Relaxed structures: Al0.75Ga0.25As0.25Sb0.75/AlSb on InAs0.6875P0.3125(001)

Each layer is strained to the substrate's lattice, and an alloy is one quasirandom cell.

Bulk Al0.75Ga0.25As0.25Sb0.75, strained in its (001) plane (12 Al, 4 As, 4 Ga and 12 Sb atoms), relaxed in r2SCAN+rVV10:
32
Lattice="8.5178 0 0 0 8.5178 0 0 0 12.0632" pbc="T T T"
Ga 0.032 4.252 0.592
Al 0.095 0.005 0.67
Al 4.248 4.25 0.723
Ga 4.163 0.005 0.829
As 2.091 0.01 2.191
Sb 6.412 0.002 2.199
Sb 6.431 4.249 2.212
Sb 2.099 4.256 2.216
Al 2.111 6.508 3.642
Ga 2.108 2.033 3.653
Ga 6.4 2.101 3.761
Al 6.397 6.41 3.77
Sb 0.033 2.087 5.261
Sb 4.218 2.092 5.261
Sb 0.04 6.433 5.272
Sb 4.211 6.426 5.277
Al 0.02 4.258 6.755
Al 4.237 4.256 6.806
Al 0.104 0.002 6.878
Al 4.141 0.003 6.921
Sb 6.415 0.001 8.339
As 2.088 0 8.362
Sb 2.097 4.256 8.36
Sb 6.42 4.257 8.352
Al 2.019 2.027 9.811
Al 2.02 6.488 9.814
Al 6.509 2.105 9.919
Al 6.509 6.411 9.921
As 0.042 2.095 11.318
Sb 4.229 2.084 11.296
As 0.042 6.421 11.324
Sb 4.229 6.43 11.306

A superlattice of the two layers (40 Al, 5 As, 8 Ga and 43 Sb atoms), relaxed in r2SCAN:
96
Lattice="8.5178 0 0 0 8.5178 0 0 0 36.9986" pbc="T T T"
Ga 4.162 0.005 0.747
Al 4.269 4.25 0.676
Ga 8.513 4.252 0.684
Al 0.106 0.006 0.764
As 2.141 0.009 2.205
Sb 6.374 0.002 2.205
Sb 2.132 4.256 2.208
Sb 6.39 4.25 2.259
Al 2.141 6.5 3.65
Ga 2.138 2.04 3.659
Ga 6.373 2.095 3.78
Al 6.371 6.416 3.791
Sb 0.036 2.086 5.245
Sb 4.216 2.091 5.3
Sb 0.043 6.436 5.255
Sb 4.209 6.429 5.315
Al 0.019 4.259 6.744
Al 4.235 4.256 6.828
Al 0.107 0.003 6.869
Al 4.138 0.004 6.945
Sb 6.422 0.002 8.34
As 2.08 0.001 8.364
Sb 2.088 4.257 8.362
Sb 6.426 4.258 8.354
Al 2.016 2.026 9.808
Al 2.017 6.491 9.81
Al 6.512 2.106 9.918
Al 6.511 6.414 9.919
As 0.044 2.093 11.311
Sb 4.226 2.081 11.292
As 0.044 6.426 11.316
Sb 4.226 6.435 11.301
Ga 0.041 4.255 12.635
Al 0.093 0.006 12.725
Al 4.237 4.252 12.772
Ga 4.161 0.005 12.897
Sb 6.437 4.252 14.225
As 2.08 0.01 14.256
Sb 6.42 0.003 14.262
Sb 2.092 4.257 14.277
Ga 2.095 2.032 15.719
Al 2.097 6.509 15.708
Ga 6.417 2.13 15.788
Al 6.415 6.384 15.8
Sb 0.016 2.111 17.338
Sb 4.24 2.115 17.274
Sb 0.025 6.408 17.35
Sb 4.232 6.402 17.289
Al 4.231 4.255 18.845
Al 4.261 0.003 18.878
Al 8.516 0.003 18.924
Al 0.026 4.257 18.883
Sb 6.377 4.256 20.414
Sb 2.142 0.003 20.467
Sb 6.376 0.003 20.466
Sb 2.139 4.255 20.466
Al 2.135 2.13 22.035
Al 6.382 2.142 22.018
Al 2.136 6.388 22.029
Al 6.382 6.376 22.014
Sb 4.263 2.133 23.602
Sb 8.513 2.133 23.59
Sb 4.263 6.384 23.599
Sb 8.514 6.384 23.586
Al -0.001 4.259 25.163
Al 4.26 4.259 25.171
Al 4.262 8.517 25.166
Al 8.515 8.517 25.158
Sb 2.128 4.258 26.735
Sb 6.391 4.258 26.736
Sb 2.128 8.517 26.734
Sb 6.391 8.517 26.735
Al 2.129 2.131 28.307
Al 6.39 2.129 28.304
Al 2.129 6.386 28.306
Al 6.39 6.387 28.303
Sb 4.262 2.131 29.875
Sb 8.516 2.133 29.876
Sb 4.262 6.384 29.874
Sb 8.516 6.383 29.875
Al 0.001 8.516 31.436
Al 4.259 8.516 31.439
Al 4.269 4.259 31.451
Al 8.507 4.259 31.455
Sb 2.131 4.26 33.004
Sb 2.127 8.514 33.004
Sb 6.392 8.515 33.003
Sb 6.386 4.259 33.052
Al 2.13 2.13 34.567
Al 6.387 2.102 34.6
Al 2.13 6.385 34.575
Al 6.386 6.413 34.607
Sb 4.242 2.102 36.146
Sb 0.015 2.112 36.152
Sb 0.015 6.404 36.163
Sb 4.242 6.412 36.158
